Relaxed crystal structures

HgZn(AsO4)(OH) (Pnma), relaxed in r2SCAN+rVV10:
{"group": "Pnma", "cell": {"a": 7.629, "b": 6.209, "c": 8.674}, "sites": [["Hg", "4c", 0.1098, 0.25, 0.3291], ["Zn", "4a", 0, 0, 0], ["H", "4c", 0.2622, 0.25, 0.0479], ["As", "4c", 0.1463, 0.25, 0.6841], ["O", "4c", 0.1414, 0.25, 0.0851], ["O", "4c", 0.3328, 0.25, 0.5765], ["O", "4c", 0.4834, 0.25, 0.9531], ["O", "8d", 0.1336, 0.0218, 0.7896]]}

TlZnMoO4(OH) (Pnma), relaxed in r2SCAN+rVV10:
{"group": "Pnma", "cell": {"a": 7.677, "b": 6.323, "c": 9.871}, "sites": [["Tl", "4c", 0.0979, 0.25, 0.3359], ["Zn", "4a", 0, 0, 0], ["Mo", "4c", 0.1428, 0.25, 0.7085], ["O", "4c", 0.1321, 0.25, 0.0646], ["O", "4c", 0.3216, 0.25, 0.5904], ["O", "4c", 0.4534, 0.25, 0.8893], ["O", "8d", 0.1346, 0.017, 0.8095], ["H", "4c", 0.2438, 0.25, 0.0181]]}

PbZnVO4(OH) (P212121), relaxed in r2SCAN+rVV10:
{"group": "P2_12_12_1", "cell": {"a": 7.524, "b": 6.041, "c": 9.361}, "sites": [["Pb", "4a", 0.1258, 0.2336, 0.5764], ["Zn", "4a", -0.0071, 0.0039, 0.2466], ["H", "4a", 0.2607, 0.2395, 0.267], ["V", "4a", 0.1344, 0.2568, 0.9404], ["O", "4a", 0.1472, 0.246, 0.3188], ["O", "4a", 0.3132, 0.245, 0.8237], ["O", "4a", 0.955, 0.2841, 0.8359], ["O", "4a", 0.1148, 0.0128, 0.0382], ["O", "4a", 0.1373, 0.4911, 0.048]]}

TlZnMoO4(OH) (P21/c), relaxed in r2SCAN+rVV10:
{"group": "P2_1/c", "cell": {"a": 5.744, "b": 8.307, "c": 11.599, "beta": 90.81}, "sites": [["Tl", "4e", 1.0009, 0.1349, 0.3215], ["Zn", "4e", 0.5378, 0.4345, 0.3407], ["Mo", "4e", 0.4857, 0.3043, 0.069], ["O", "4e", 0.2845, 0.4468, 0.0201], ["O", "4e", 0.6563, 0.2849, 0.4577], ["O", "4e", 0.6545, 0.3724, 0.191], ["O", "4e", 0.3146, 0.1424, 0.1216], ["O", "4e", 0.2087, 0.445, 0.34], ["H", "4e", 0.153, 0.4869, 0.4122]]}

TlZnMoO4(OH) (P21), relaxed in r2SCAN+rVV10:
{"group": "P2_1", "cell": {"a": 5.857, "b": 5.59, "c": 8.39, "beta": 107.85}, "sites": [["Tl", "2a", 0.2219, 0.464, 0.4489], ["Zn", "2a", 0.1138, -0.1156, 0.1026], ["Mo", "2a", 0.6214, 0.591, 0.1896], ["O", "2a", 0.0114, 0.2119, 0.11], ["O", "2a", 0.3877, 0.7271, 0.2606], ["O", "2a", 0.5349, 0.4726, -0.0138], ["O", "2a", 0.705, 0.3455, 0.3245], ["O", "2a", 0.8939, 0.7591, 0.2343], ["H", "2a", 0.8817, 0.1897, 0.1582]]}

SrZnVO4(OH) (P212121), relaxed in r2SCAN+rVV10:
{"group": "P2_12_12_1", "cell": {"a": 7.597, "b": 5.987, "c": 9.291}, "sites": [["Sr", "4a", 0.1173, 0.2236, 0.5807], ["Zn", "4a", -0.0109, 0.0079, 0.2432], ["H", "4a", 0.2541, 0.2352, 0.2604], ["V", "4a", 0.1303, 0.2608, 0.9337], ["O", "4a", 0.1441, 0.2448, 0.3149], ["O", "4a", 0.3076, 0.2413, 0.8173], ["O", "4a", 0.9568, 0.3076, 0.8228], ["O", "4a", 0.104, 0.0151, 0.0281], ["O", "4a", 0.138, 0.4914, 0.0429]]}

TlZnMoO4(OH) (P31), relaxed in r2SCAN+rVV10:
{"group": "P3_1", "cell": {"a": 7.771, "c": 8.038}, "sites": [["Tl", "3a", 0.573, -0.0261, 0], ["Zn", "3a", 0.1279, 0.0069, 1.0055], ["Mo", "3a", 0.4235, 0.4404, 0.1642], ["O", "3a", 0.3881, 0.2075, 0.088], ["O", "3a", 0.2309, 0.3768, 0.3178], ["O", "3a", 0.6596, 0.5808, 0.2514], ["O", "3a", 0.3953, 0.566, -0.0042], ["O", "3a", 0.8991, -0.039, 0.1384], ["H", "3a", 0.8219, 0.823, 0.1773]]}
